Relaxed structures from a DFT study of the reaction PH2* → PH* + H* (decomposition of an adsorbed fragment; the group's H moves to a surface Ge atom that is two bonds from its site, and its P atom bonds to a surface Ge atom that is two bonds from its site) at the two atoms of one dimer (Ge-PH2 and Ge-H) on otherwise clean Ge(001)-2×1, strained by −1.5% in its plane

They can include metastable forms and reference structures, such as a clean host or a free molecule. Learned potentials proposed many of the starting structures, and made any amorphous part.

A slab (Ge112H35P), relaxed in r2SCAN+rVV10 with the first 64 atoms held:
148
Lattice="15.761 0 0 0 15.761 0 0 0 25" pbc="T T F"
H 1.97 0.81 6
H 5.91 0.81 6
H 9.851 0.81 6
H 13.791 0.81 6
H 1.97 3.13 6
H 5.91 3.13 6
H 9.851 3.13 6
H 13.791 3.13 6
H 1.97 4.751 6
H 5.91 4.751 6
H 9.851 4.751 6
H 13.791 4.751 6
H 1.97 7.07 6
H 5.91 7.07 6
H 9.851 7.07 6
H 13.791 7.07 6
H 1.97 8.691 6
H 5.91 8.691 6
H 9.851 8.691 6
H 13.791 8.691 6
H 1.97 11.01 6
H 5.91 11.01 6
H 9.851 11.01 6
H 13.791 11.01 6
H 1.97 12.631 6
H 5.91 12.631 6
H 9.851 12.631 6
H 13.791 12.631 6
H 1.97 14.951 6
H 5.91 14.951 6
H 9.851 14.951 6
H 13.791 14.951 6
Ge 1.97 1.97 7.013
Ge 5.91 1.97 7.013
Ge 9.851 1.97 7.013
Ge 13.791 1.97 7.013
Ge 1.97 5.91 7.013
Ge 5.91 5.91 7.013
Ge 9.851 5.91 7.013
Ge 13.791 5.91 7.013
Ge 1.97 9.851 7.013
Ge 5.91 9.851 7.013
Ge 9.851 9.851 7.013
Ge 13.791 9.851 7.013
Ge 1.97 13.791 7.013
Ge 5.91 13.791 7.013
Ge 9.851 13.791 7.013
Ge 13.791 13.791 7.013
Ge 0 1.97 8.442
Ge 3.94 1.97 8.442
Ge 7.88 1.97 8.442
Ge 11.821 1.97 8.442
Ge 0 5.91 8.442
Ge 3.94 5.91 8.442
Ge 7.88 5.91 8.442
Ge 11.821 5.91 8.442
Ge 0 9.851 8.442
Ge 3.94 9.851 8.442
Ge 7.88 9.851 8.442
Ge 11.821 9.851 8.442
Ge 0 13.791 8.442
Ge 3.94 13.791 8.442
Ge 7.88 13.791 8.442
Ge 11.821 13.791 8.442
Ge 3.955 0 9.868
Ge 7.822 0 9.871
Ge 11.831 0 9.869
Ge 15.699 0 9.869
Ge 3.996 3.939 9.867
Ge 7.867 3.938 9.861
Ge 11.88 3.938 9.868
Ge 15.743 3.941 9.867
Ge 3.95 7.88 9.866
Ge 7.833 7.881 9.865
Ge 11.842 7.881 9.863
Ge 15.697 7.881 9.872
Ge 3.995 11.821 9.866
Ge 7.867 11.823 9.863
Ge 11.878 11.822 9.87
Ge 15.741 11.821 9.867
Ge 1.943 -0.001 11.209
Ge 9.822 0.001 11.22
Ge 1.994 3.941 11.21
Ge 9.873 3.942 11.204
Ge 1.941 7.881 11.213
Ge 9.834 7.883 11.206
Ge 1.993 11.821 11.208
Ge 9.872 11.82 11.209
Ge 5.883 0 11.386
Ge 13.759 -0.001 11.384
Ge 5.94 3.932 11.373
Ge 13.818 3.946 11.387
Ge 5.888 7.88 11.368
Ge 13.761 7.88 11.392
Ge 5.938 11.828 11.372
Ge 13.817 11.814 11.388
Ge 1.97 1.97 12.615
Ge 9.855 1.978 12.621
Ge 1.971 5.909 12.62
Ge 9.899 5.906 12.59
Ge 1.968 9.853 12.618
Ge 9.887 9.856 12.598
Ge 1.969 13.79 12.616
Ge 9.854 13.787 12.623
Ge 5.896 5.908 12.833
Ge 5.891 9.853 12.834
Ge 5.913 1.972 12.859
Ge 13.792 1.971 12.855
Ge 13.775 5.908 12.869
Ge 13.772 9.851 12.871
Ge 5.911 13.788 12.857
Ge 13.792 13.789 12.854
Ge 7.976 5.934 14.135
Ge 7.963 9.825 14.15
Ge 0.079 1.835 14.217
Ge 7.96 1.828 14.225
Ge 3.863 2.107 14.215
Ge 11.748 2.106 14.223
Ge 3.866 5.776 14.221
Ge 11.715 5.812 14.214
Ge 0.073 6.041 14.214
Ge 0.071 9.714 14.215
Ge 11.709 9.945 14.215
Ge 3.86 9.988 14.219
Ge 3.863 13.657 14.215
Ge 11.75 13.655 14.225
Ge 0.078 13.92 14.217
Ge 7.958 13.932 14.224
Ge 2.961 0.002 15.014
Ge 10.844 0 15.017
Ge 0.981 3.94 15.018
Ge 8.917 3.895 15.047
Ge 2.961 7.881 15.016
Ge 0.978 11.815 15.019
Ge 8.917 11.865 15.043
Ge 8.678 7.874 15.444
Ge 11.171 7.877 15.402
Ge 8.465 -0.001 15.863
Ge 3.362 3.939 15.861
Ge 11.291 3.959 15.858
Ge 0.583 7.877 15.854
Ge 3.36 11.824 15.861
Ge 11.289 11.801 15.854
Ge 0.584 15.758 15.857
H 11.643 7.88 16.868
H 6.438 7.901 17.139
P 7.767 7.647 17.581
H 7.983 9.002 17.951

A slab (Ge112H35P), relaxed in r2SCAN+rVV10 with the first 64 atoms held:
148
Lattice="15.761 0 0 0 15.761 0 0 0 25" pbc="T T F"
H 1.97 0.81 6
H 5.91 0.81 6
H 9.851 0.81 6
H 13.791 0.81 6
H 1.97 3.13 6
H 5.91 3.13 6
H 9.851 3.13 6
H 13.791 3.13 6
H 1.97 4.751 6
H 5.91 4.751 6
H 9.851 4.751 6
H 13.791 4.751 6
H 1.97 7.07 6
H 5.91 7.07 6
H 9.851 7.07 6
H 13.791 7.07 6
H 1.97 8.691 6
H 5.91 8.691 6
H 9.851 8.691 6
H 13.791 8.691 6
H 1.97 11.01 6
H 5.91 11.01 6
H 9.851 11.01 6
H 13.791 11.01 6
H 1.97 12.631 6
H 5.91 12.631 6
H 9.851 12.631 6
H 13.791 12.631 6
H 1.97 14.951 6
H 5.91 14.951 6
H 9.851 14.951 6
H 13.791 14.951 6
Ge 1.97 1.97 7.013
Ge 5.91 1.97 7.013
Ge 9.851 1.97 7.013
Ge 13.791 1.97 7.013
Ge 1.97 5.91 7.013
Ge 5.91 5.91 7.013
Ge 9.851 5.91 7.013
Ge 13.791 5.91 7.013
Ge 1.97 9.851 7.013
Ge 5.91 9.851 7.013
Ge 9.851 9.851 7.013
Ge 13.791 9.851 7.013
Ge 1.97 13.791 7.013
Ge 5.91 13.791 7.013
Ge 9.851 13.791 7.013
Ge 13.791 13.791 7.013
Ge 0 1.97 8.442
Ge 3.94 1.97 8.442
Ge 7.88 1.97 8.442
Ge 11.821 1.97 8.442
Ge 0 5.91 8.442
Ge 3.94 5.91 8.442
Ge 7.88 5.91 8.442
Ge 11.821 5.91 8.442
Ge 0 9.851 8.442
Ge 3.94 9.851 8.442
Ge 7.88 9.851 8.442
Ge 11.821 9.851 8.442
Ge 0 13.791 8.442
Ge 3.94 13.791 8.442
Ge 7.88 13.791 8.442
Ge 11.821 13.791 8.442
Ge 4.002 0 9.869
Ge 7.869 0 9.868
Ge 11.879 -0.001 9.871
Ge 15.745 0 9.868
Ge 3.958 3.94 9.867
Ge 7.822 3.939 9.87
Ge 11.834 3.937 9.861
Ge 15.704 3.94 9.867
Ge 4.004 7.88 9.871
Ge 7.859 7.881 9.863
Ge 11.868 7.88 9.865
Ge 15.749 7.881 9.867
Ge 3.956 11.821 9.866
Ge 7.822 11.822 9.869
Ge 11.835 11.823 9.861
Ge 15.704 11.822 9.868
Ge 1.997 0.001 11.208
Ge 9.879 -0.001 11.218
Ge 1.945 3.941 11.208
Ge 9.83 3.94 11.208
Ge 1.998 7.883 11.212
Ge 9.867 7.881 11.206
Ge 1.945 11.821 11.209
Ge 9.831 11.817 11.205
Ge 5.942 0.001 11.384
Ge 13.817 -0.001 11.386
Ge 5.882 3.946 11.386
Ge 13.761 3.934 11.373
Ge 5.939 7.88 11.39
Ge 13.811 7.882 11.37
Ge 5.881 11.816 11.384
Ge 13.76 11.826 11.375
Ge 1.967 1.971 12.616
Ge 9.843 1.973 12.623
Ge 1.969 5.911 12.616
Ge 9.814 5.905 12.594
Ge 1.97 9.853 12.62
Ge 9.81 9.855 12.596
Ge 1.968 13.792 12.614
Ge 9.843 13.783 12.619
Ge 13.803 5.909 12.836
Ge 13.802 9.852 12.839
Ge 5.907 1.972 12.854
Ge 13.787 1.972 12.858
Ge 5.925 5.908 12.869
Ge 5.922 9.855 12.864
Ge 5.906 13.79 12.854
Ge 13.786 13.788 12.861
Ge 3.86 1.838 14.215
Ge 11.74 1.825 14.225
Ge 0.074 2.102 14.216
Ge 7.948 2.108 14.225
Ge 0.076 5.773 14.218
Ge 7.99 5.813 14.205
Ge 11.73 5.937 14.153
Ge 3.866 6.046 14.214
Ge 3.868 9.718 14.216
Ge 11.727 9.824 14.155
Ge 7.982 9.949 14.204
Ge 0.076 9.985 14.22
Ge 0.076 13.654 14.215
Ge 7.95 13.656 14.22
Ge 3.859 13.925 14.215
Ge 11.736 13.934 14.224
Ge 8.854 0.002 15.02
Ge 2.953 3.944 15.013
Ge 10.783 3.894 15.046
Ge 0.976 7.878 15.019
Ge 2.96 11.819 15.02
Ge 10.776 11.867 15.048
Ge 0.979 15.759 15.016
Ge 8.508 7.88 15.409
Ge 11.002 7.88 15.44
Ge 3.357 0.001 15.857
Ge 11.234 0 15.864
Ge 0.574 3.936 15.859
Ge 8.412 3.963 15.859
Ge 3.356 7.881 15.854
Ge 0.579 11.822 15.861
Ge 8.401 11.802 15.853
H 11.606 7.88 16.854
H 6.422 7.846 17.28
P 7.798 7.736 17.631
H 7.926 9.136 17.859

A slab (Ge112H35P), relaxed in r2SCAN+rVV10 with the first 64 atoms held:
148
Lattice="15.761 0 0 0 15.761 0 0 0 25" pbc="T T F"
H 1.97 0.81 6
H 5.91 0.81 6
H 9.851 0.81 6
H 13.791 0.81 6
H 1.97 3.13 6
H 5.91 3.13 6
H 9.851 3.13 6
H 13.791 3.13 6
H 1.97 4.751 6
H 5.91 4.751 6
H 9.851 4.751 6
H 13.791 4.751 6
H 1.97 7.07 6
H 5.91 7.07 6
H 9.851 7.07 6
H 13.791 7.07 6
H 1.97 8.691 6
H 5.91 8.691 6
H 9.851 8.691 6
H 13.791 8.691 6
H 1.97 11.01 6
H 5.91 11.01 6
H 9.851 11.01 6
H 13.791 11.01 6
H 1.97 12.631 6
H 5.91 12.631 6
H 9.851 12.631 6
H 13.791 12.631 6
H 1.97 14.951 6
H 5.91 14.951 6
H 9.851 14.951 6
H 13.791 14.951 6
Ge 1.97 1.97 7.013
Ge 5.91 1.97 7.013
Ge 9.851 1.97 7.013
Ge 13.791 1.97 7.013
Ge 1.97 5.91 7.013
Ge 5.91 5.91 7.013
Ge 9.851 5.91 7.013
Ge 13.791 5.91 7.013
Ge 1.97 9.851 7.013
Ge 5.91 9.851 7.013
Ge 9.851 9.851 7.013
Ge 13.791 9.851 7.013
Ge 1.97 13.791 7.013
Ge 5.91 13.791 7.013
Ge 9.851 13.791 7.013
Ge 13.791 13.791 7.013
Ge 0 1.97 8.442
Ge 3.94 1.97 8.442
Ge 7.88 1.97 8.442
Ge 11.821 1.97 8.442
Ge 0 5.91 8.442
Ge 3.94 5.91 8.442
Ge 7.88 5.91 8.442
Ge 11.821 5.91 8.442
Ge 0 9.851 8.442
Ge 3.94 9.851 8.442
Ge 7.88 9.851 8.442
Ge 11.821 9.851 8.442
Ge 0 13.791 8.442
Ge 3.94 13.791 8.442
Ge 7.88 13.791 8.442
Ge 11.821 13.791 8.442
Ge 11.873 -0.001 9.873
Ge 15.74 0.001 9.869
Ge 3.956 3.94 9.868
Ge 7.833 3.94 9.869
Ge 11.841 3.939 9.863
Ge 15.703 3.94 9.869
Ge 3.996 7.882 9.867
Ge 7.86 7.881 9.862
Ge 11.867 7.88 9.867
Ge 15.745 7.881 9.867
Ge 3.96 11.82 9.869
Ge 7.825 11.822 9.871
Ge 11.835 11.824 9.862
Ge 15.707 11.822 9.866
Ge 3.995 15.759 9.866
Ge 7.868 15.759 9.865
Ge 1.993 0.001 11.208
Ge 9.871 0.004 11.221
Ge 1.945 3.94 11.212
Ge 9.838 3.945 11.209
Ge 1.995 7.882 11.212
Ge 9.865 7.877 11.207
Ge 1.947 11.82 11.209
Ge 9.831 11.819 11.21
Ge 13.813 0.006 11.389
Ge 5.891 3.942 11.377
Ge 13.765 3.935 11.383
Ge 5.932 7.887 11.378
Ge 13.809 7.877 11.374
Ge 5.887 11.815 11.389
Ge 13.764 11.829 11.372
Ge 5.936 15.75 11.374
Ge 1.969 1.969 12.62
Ge 9.877 1.979 12.611
Ge 1.97 5.911 12.619
Ge 9.848 5.909 12.599
Ge 1.97 9.852 12.621
Ge 9.821 9.851 12.592
Ge 1.968 13.791 12.613
Ge 9.848 13.787 12.625
Ge 5.893 1.962 12.835
Ge 5.9 5.914 12.847
Ge 13.795 5.911 12.85
Ge 13.806 9.855 12.832
Ge 13.776 1.971 12.871
Ge 5.922 9.848 12.868
Ge 5.909 13.789 12.861
Ge 13.791 13.79 12.856
Ge 11.736 9.831 14.149
Ge 3.862 1.832 14.22
Ge 11.719 1.874 14.22
Ge 7.955 1.987 14.166
Ge 0.073 2.105 14.215
Ge 0.076 5.774 14.217
Ge 7.975 5.914 14.151
Ge 11.724 5.908 14.162
Ge 3.862 6.046 14.22
Ge 3.867 9.716 14.218
Ge 7.992 9.945 14.196
Ge 0.075 9.986 14.219
Ge 7.953 13.631 14.232
Ge 0.078 13.657 14.215
Ge 3.857 13.923 14.215
Ge 11.746 13.933 14.226
Ge 0.977 0.002 15.019
Ge 2.962 3.94 15.019
Ge 0.975 7.879 15.02
Ge 2.954 11.817 15.018
Ge 10.787 11.867 15.049
Ge 8.915 15.702 15.044
Ge 11.137 3.916 15.447
Ge 8.634 3.951 15.444
Ge 11.057 7.878 15.437
Ge 8.565 7.907 15.451
Ge 11.291 0.019 15.854
Ge 0.581 3.937 15.858
Ge 3.356 7.883 15.861
Ge 0.574 11.823 15.86
Ge 8.412 11.777 15.863
Ge 3.358 15.756 15.861
H 8.038 3.934 16.86
H 11.644 7.905 16.857
H 6.424 7.821 17.145
P 7.775 7.889 17.609

A slab (Ge112H37P), relaxed in r2SCAN+rVV10 with the first 64 atoms held:
150
Lattice="15.761 0 0 0 15.761 0 0 0 25" pbc="T T F"
H 1.97 0.81 6
H 5.91 0.81 6
H 9.851 0.81 6
H 13.791 0.81 6
H 1.97 3.13 6
H 5.91 3.13 6
H 9.851 3.13 6
H 13.791 3.13 6
H 1.97 4.751 6
H 5.91 4.751 6
H 9.851 4.751 6
H 13.791 4.751 6
H 1.97 7.07 6
H 5.91 7.07 6
H 9.851 7.07 6
H 13.791 7.07 6
H 1.97 8.691 6
H 5.91 8.691 6
H 9.851 8.691 6
H 13.791 8.691 6
H 1.97 11.01 6
H 5.91 11.01 6
H 9.851 11.01 6
H 13.791 11.01 6
H 1.97 12.631 6
H 5.91 12.631 6
H 9.851 12.631 6
H 13.791 12.631 6
H 1.97 14.951 6
H 5.91 14.951 6
H 9.851 14.951 6
H 13.791 14.951 6
Ge 1.97 1.97 7.013
Ge 5.91 1.97 7.013
Ge 9.851 1.97 7.013
Ge 13.791 1.97 7.013
Ge 1.97 5.91 7.013
Ge 5.91 5.91 7.013
Ge 9.851 5.91 7.013
Ge 13.791 5.91 7.013
Ge 1.97 9.851 7.013
Ge 5.91 9.851 7.013
Ge 9.851 9.851 7.013
Ge 13.791 9.851 7.013
Ge 1.97 13.791 7.013
Ge 5.91 13.791 7.013
Ge 9.851 13.791 7.013
Ge 13.791 13.791 7.013
Ge 0 1.97 8.442
Ge 3.94 1.97 8.442
Ge 7.88 1.97 8.442
Ge 11.821 1.97 8.442
Ge 0 5.91 8.442
Ge 3.94 5.91 8.442
Ge 7.88 5.91 8.442
Ge 11.821 5.91 8.442
Ge 0 9.851 8.442
Ge 3.94 9.851 8.442
Ge 7.88 9.851 8.442
Ge 11.821 9.851 8.442
Ge 0 13.791 8.442
Ge 3.94 13.791 8.442
Ge 7.88 13.791 8.442
Ge 11.821 13.791 8.442
Ge 11.898 7.861 9.846
Ge 11.87 11.841 9.842
Ge 15.722 -0.001 9.874
Ge 3.96 3.944 9.88
Ge 7.835 3.944 9.879
Ge 11.815 3.948 9.884
Ge 15.692 3.941 9.872
Ge 3.987 7.871 9.856
Ge 7.865 7.876 9.853
Ge 15.752 7.878 9.865
Ge 3.952 11.829 9.858
Ge 7.836 11.825 9.858
Ge 15.714 11.825 9.866
Ge 3.992 15.756 9.876
Ge 7.86 15.758 9.87
Ge 11.844 15.752 9.893
Ge 1.981 0.003 11.208
Ge 1.938 3.937 11.212
Ge 9.892 7.828 11.153
Ge 1.998 7.88 11.214
Ge 1.951 11.82 11.214
Ge 9.862 11.879 11.156
Ge 9.811 3.974 11.266
Ge 5.924 7.853 11.349
Ge 9.833 15.74 11.264
Ge 13.751 3.937 11.393
Ge 5.903 3.951 11.402
Ge 13.824 7.871 11.374
Ge 5.886 11.838 11.353
Ge 13.782 11.839 11.377
Ge 5.941 15.749 11.392
Ge 13.792 15.757 11.405
Ge 10.007 9.853 12.39
Ge 1.962 1.968 12.623
Ge 9.874 1.973 12.621
Ge 1.956 5.908 12.619
Ge 2.005 9.85 12.624
Ge 1.954 13.794 12.614
Ge 9.802 5.961 12.68
Ge 9.816 13.76 12.692
Ge 5.887 9.846 12.758
Ge 13.846 9.853 12.816
Ge 5.894 1.964 12.856
Ge 13.763 1.969 12.879
Ge 5.914 5.926 12.894
Ge 13.777 5.915 12.865
Ge 5.906 13.773 12.883
Ge 13.754 13.788 12.891
Ge 8.084 9.834 13.765
Ge 11.762 9.861 14.077
Ge 3.853 1.833 14.227
Ge 11.702 1.88 14.235
Ge 7.966 1.997 14.182
Ge 0.064 2.098 14.22
Ge 0.067 5.771 14.226
Ge 11.702 5.927 14.196
Ge 3.847 6.043 14.217
Ge 3.907 9.714 14.228
Ge 0.104 9.978 14.211
Ge 0.065 13.649 14.221
Ge 3.844 13.925 14.213
Ge 7.945 6.001 14.323
Ge 11.683 13.86 14.256
Ge 7.907 13.643 14.359
Ge 2.951 3.939 15.028
Ge 0.988 7.873 15.024
Ge 2.971 11.813 15.017
Ge 0.97 15.755 15.021
Ge 8.952 15.724 15.117
Ge 11.104 7.951 15.42
Ge 8.619 8.174 15.438
Ge 8.65 11.479 15.437
Ge 11.125 11.78 15.415
Ge 11.127 3.922 15.453
Ge 8.636 3.957 15.497
Ge 11.327 -0.001 15.858
Ge 0.572 3.932 15.862
Ge 3.372 7.876 15.863
Ge 0.593 11.811 15.858
Ge 3.352 15.754 15.866
H 6.666 9.838 16.733
H 11.675 8.026 16.846
H 8.079 3.869 16.927
H 11.657 3.953 16.897
H 11.667 11.67 16.851
P 8.032 9.834 17.152

A slab (Ge112H35P), relaxed in r2SCAN+rVV10 with the first 64 atoms held:
148
Lattice="15.761 0 0 0 15.761 0 0 0 25" pbc="T T F"
H 1.97 0.81 6
H 5.91 0.81 6
H 9.851 0.81 6
H 13.791 0.81 6
H 1.97 3.13 6
H 5.91 3.13 6
H 9.851 3.13 6
H 13.791 3.13 6
H 1.97 4.751 6
H 5.91 4.751 6
H 9.851 4.751 6
H 13.791 4.751 6
H 1.97 7.07 6
H 5.91 7.07 6
H 9.851 7.07 6
H 13.791 7.07 6
H 1.97 8.691 6
H 5.91 8.691 6
H 9.851 8.691 6
H 13.791 8.691 6
H 1.97 11.01 6
H 5.91 11.01 6
H 9.851 11.01 6
H 13.791 11.01 6
H 1.97 12.631 6
H 5.91 12.631 6
H 9.851 12.631 6
H 13.791 12.631 6
H 1.97 14.951 6
H 5.91 14.951 6
H 9.851 14.951 6
H 13.791 14.951 6
Ge 1.97 1.97 7.013
Ge 5.91 1.97 7.013
Ge 9.851 1.97 7.013
Ge 13.791 1.97 7.013
Ge 1.97 5.91 7.013
Ge 5.91 5.91 7.013
Ge 9.851 5.91 7.013
Ge 13.791 5.91 7.013
Ge 1.97 9.851 7.013
Ge 5.91 9.851 7.013
Ge 9.851 9.851 7.013
Ge 13.791 9.851 7.013
Ge 1.97 13.791 7.013
Ge 5.91 13.791 7.013
Ge 9.851 13.791 7.013
Ge 13.791 13.791 7.013
Ge 0 1.97 8.442
Ge 3.94 1.97 8.442
Ge 7.88 1.97 8.442
Ge 11.821 1.97 8.442
Ge 0 5.91 8.442
Ge 3.94 5.91 8.442
Ge 7.88 5.91 8.442
Ge 11.821 5.91 8.442
Ge 0 9.851 8.442
Ge 3.94 9.851 8.442
Ge 7.88 9.851 8.442
Ge 11.821 9.851 8.442
Ge 0 13.791 8.442
Ge 3.94 13.791 8.442
Ge 7.88 13.791 8.442
Ge 11.821 13.791 8.442
Ge 11.896 7.861 9.847
Ge 11.87 11.842 9.843
Ge 15.725 0 9.873
Ge 3.963 3.944 9.88
Ge 7.835 3.944 9.879
Ge 11.816 3.948 9.884
Ge 15.693 3.941 9.871
Ge 3.986 7.871 9.853
Ge 7.863 7.876 9.853
Ge 15.752 7.879 9.865
Ge 3.953 11.829 9.858
Ge 7.834 11.825 9.859
Ge 15.713 11.825 9.865
Ge 3.994 15.756 9.874
Ge 7.865 15.757 9.875
Ge 11.842 15.75 9.897
Ge 1.983 0.003 11.207
Ge 1.94 3.939 11.21
Ge 9.892 7.822 11.156
Ge 1.998 7.882 11.212
Ge 1.952 11.821 11.212
Ge 9.862 11.878 11.158
Ge 9.813 3.973 11.266
Ge 5.92 7.852 11.345
Ge 9.84 15.737 11.281
Ge 5.903 3.95 11.405
Ge 13.753 3.939 11.392
Ge 13.824 7.872 11.372
Ge 5.885 11.839 11.356
Ge 13.782 11.838 11.377
Ge 5.94 15.749 11.391
Ge 13.794 15.759 11.401
Ge 10.001 9.853 12.388
Ge 1.964 1.97 12.619
Ge 9.867 1.982 12.634
Ge 1.956 5.911 12.616
Ge 2.005 9.852 12.624
Ge 1.955 13.795 12.612
Ge 9.794 5.951 12.687
Ge 9.805 13.741 12.715
Ge 5.882 9.843 12.756
Ge 13.841 9.852 12.816
Ge 5.896 1.961 12.856
Ge 13.768 1.97 12.876
Ge 5.915 5.928 12.893
Ge 13.778 5.917 12.863
Ge 5.907 13.775 12.885
Ge 13.762 13.789 12.886
Ge 8.076 9.824 13.762
Ge 11.762 9.879 14.082
Ge 3.854 1.831 14.224
Ge 11.717 1.891 14.238
Ge 7.959 1.995 14.195
Ge 0.068 2.098 14.215
Ge 0.067 5.771 14.222
Ge 11.71 5.924 14.199
Ge 3.846 6.042 14.214
Ge 3.905 9.712 14.229
Ge 0.102 9.978 14.208
Ge 0.067 13.648 14.22
Ge 3.843 13.923 14.211
Ge 7.938 5.999 14.331
Ge 11.702 13.864 14.261
Ge 7.894 13.631 14.382
Ge 2.95 3.938 15.023
Ge 0.987 7.873 15.02
Ge 2.97 11.811 15.017
Ge 0.97 15.755 15.02
Ge 8.951 15.716 15.11
Ge 11.106 7.955 15.408
Ge 8.619 8.17 15.437
Ge 8.652 11.463 15.442
Ge 11.147 3.927 15.489
Ge 8.642 3.956 15.505
Ge 11.143 11.788 15.458
Ge 11.325 0.005 15.843
Ge 0.571 3.932 15.86
Ge 3.37 7.873 15.862
Ge 0.589 11.809 15.857
Ge 3.351 15.753 15.862
H 6.654 9.822 16.712
H 11.672 8.023 16.835
H 8.07 3.872 16.93
P 8.015 9.819 17.149

A slab (Ge112H35P), relaxed in r2SCAN+rVV10 with the first 64 atoms held:
148
Lattice="15.761 0 0 0 15.761 0 0 0 25" pbc="T T F"
H 1.97 0.81 6
H 5.91 0.81 6
H 9.851 0.81 6
H 13.791 0.81 6
H 1.97 3.13 6
H 5.91 3.13 6
H 9.851 3.13 6
H 13.791 3.13 6
H 1.97 4.751 6
H 5.91 4.751 6
H 9.851 4.751 6
H 13.791 4.751 6
H 1.97 7.07 6
H 5.91 7.07 6
H 9.851 7.07 6
H 13.791 7.07 6
H 1.97 8.691 6
H 5.91 8.691 6
H 9.851 8.691 6
H 13.791 8.691 6
H 1.97 11.01 6
H 5.91 11.01 6
H 9.851 11.01 6
H 13.791 11.01 6
H 1.97 12.631 6
H 5.91 12.631 6
H 9.851 12.631 6
H 13.791 12.631 6
H 1.97 14.951 6
H 5.91 14.951 6
H 9.851 14.951 6
H 13.791 14.951 6
Ge 1.97 1.97 7.013
Ge 5.91 1.97 7.013
Ge 9.851 1.97 7.013
Ge 13.791 1.97 7.013
Ge 1.97 5.91 7.013
Ge 5.91 5.91 7.013
Ge 9.851 5.91 7.013
Ge 13.791 5.91 7.013
Ge 1.97 9.851 7.013
Ge 5.91 9.851 7.013
Ge 9.851 9.851 7.013
Ge 13.791 9.851 7.013
Ge 1.97 13.791 7.013
Ge 5.91 13.791 7.013
Ge 9.851 13.791 7.013
Ge 13.791 13.791 7.013
Ge 0 1.97 8.442
Ge 3.94 1.97 8.442
Ge 7.88 1.97 8.442
Ge 11.821 1.97 8.442
Ge 0 5.91 8.442
Ge 3.94 5.91 8.442
Ge 7.88 5.91 8.442
Ge 11.821 5.91 8.442
Ge 0 9.851 8.442
Ge 3.94 9.851 8.442
Ge 7.88 9.851 8.442
Ge 11.821 9.851 8.442
Ge 0 13.791 8.442
Ge 3.94 13.791 8.442
Ge 7.88 13.791 8.442
Ge 11.821 13.791 8.442
Ge 11.901 7.898 9.85
Ge 3.991 0.006 9.877
Ge 7.843 0.005 9.871
Ge 11.837 0.012 9.892
Ge 15.722 0.004 9.871
Ge 3.948 3.934 9.851
Ge 7.836 3.922 9.877
Ge 11.881 3.908 9.859
Ge 15.724 3.942 9.856
Ge 3.992 7.891 9.857
Ge 7.865 7.883 9.86
Ge 15.748 7.883 9.872
Ge 3.96 11.815 9.874
Ge 7.825 11.821 9.88
Ge 11.817 11.815 9.882
Ge 15.703 11.818 9.862
Ge 1.953 3.946 11.213
Ge 9.873 3.887 11.192
Ge 2.001 7.883 11.213
Ge 9.897 7.933 11.155
Ge 1.941 11.818 11.209
Ge 1.977 15.759 11.207
Ge 9.821 0.009 11.258
Ge 9.811 11.746 11.251
Ge 5.933 0.011 11.405
Ge 13.784 0.016 11.396
Ge 5.871 3.94 11.35
Ge 13.805 3.964 11.371
Ge 5.925 7.921 11.356
Ge 13.818 7.894 11.386
Ge 5.887 11.802 11.4
Ge 13.767 11.806 11.37
Ge 10.021 5.912 12.413
Ge 1.951 1.969 12.609
Ge 2.002 5.913 12.626
Ge 1.959 9.852 12.623
Ge 1.96 13.79 12.614
Ge 9.821 13.768 12.601
Ge 9.789 9.796 12.695
Ge 9.756 1.924 12.788
Ge 5.889 5.926 12.762
Ge 13.806 13.781 12.829
Ge 5.882 2.011 12.874
Ge 13.795 2.005 12.857
Ge 13.806 5.926 12.851
Ge 5.951 9.843 12.909
Ge 13.761 9.856 12.874
Ge 5.888 13.784 12.854
Ge 8.082 5.974 13.768
Ge 11.731 5.857 14.145
Ge 11.739 13.706 14.142
Ge 3.83 1.852 14.208
Ge 0.074 2.13 14.223
Ge 0.095 5.795 14.204
Ge 3.907 6.06 14.231
Ge 3.864 9.724 14.209
Ge 11.685 9.878 14.206
Ge 0.061 9.994 14.222
Ge 7.938 13.613 14.196
Ge 0.071 13.658 14.217
Ge 3.846 13.928 14.215
Ge 11.773 2.268 14.256
Ge 7.813 2.281 14.423
Ge 7.965 9.92 14.363
Ge 0.96 0.011 15.01
Ge 8.602 0.054 15.004
Ge 11.069 0.099 15.021
Ge 2.964 3.967 15.02
Ge 0.989 7.896 15.022
Ge 2.953 11.82 15.022
Ge 8.591 7.68 15.414
Ge 11.087 7.841 15.401
Ge 8.752 4.403 15.483
Ge 10.962 11.822 15.508
Ge 3.341 0.01 15.851
Ge 0.582 3.97 15.861
Ge 11.277 4.108 15.853
Ge 3.372 7.901 15.861
Ge 0.573 11.826 15.864
Ge 8.427 11.842 15.942
H 6.627 6.01 16.649
H 11.636 7.783 16.838
H 11.762 11.875 16.827
P 7.97 6.05 17.136
